Relaxed surfaces of C5Zr6Hg6 (P-3m1)

Miller indices refer to the conventional cell with roughly a = 3.4 Å, c = 30.6 Å. A slab's termination, or an adsorbate's site, needn't be the most stable one. Unless it was free, the lattice is the bulk crystal's, which may come from another functional.

A (0001) slab (5 C, 6 Hg and 6 Zr atoms), relaxed in r2SCAN:
17
Lattice="3.3622 0 0 -1.6811 2.9117 0 0 0 42.7632" pbc="T T F"
Hg 0.188 1.587 6.879
Hg 1.868 2.549 9.574
Hg 1.87 2.551 12.407
Zr 0.189 1.58 14.765
C 1.87 0.609 15.889
Zr 1.87 2.55 17.394
C 0.189 1.58 18.658
Zr 1.87 0.609 20.048
C 1.87 2.55 21.379
Zr 0.189 1.58 22.71
C 1.87 0.609 24.1
Zr 1.87 2.55 25.363
C 0.189 1.58 26.869
Zr 1.87 0.609 27.993
Hg 1.871 2.551 30.351
Hg 1.876 2.56 33.185
Hg 1.876 0.62 35.88
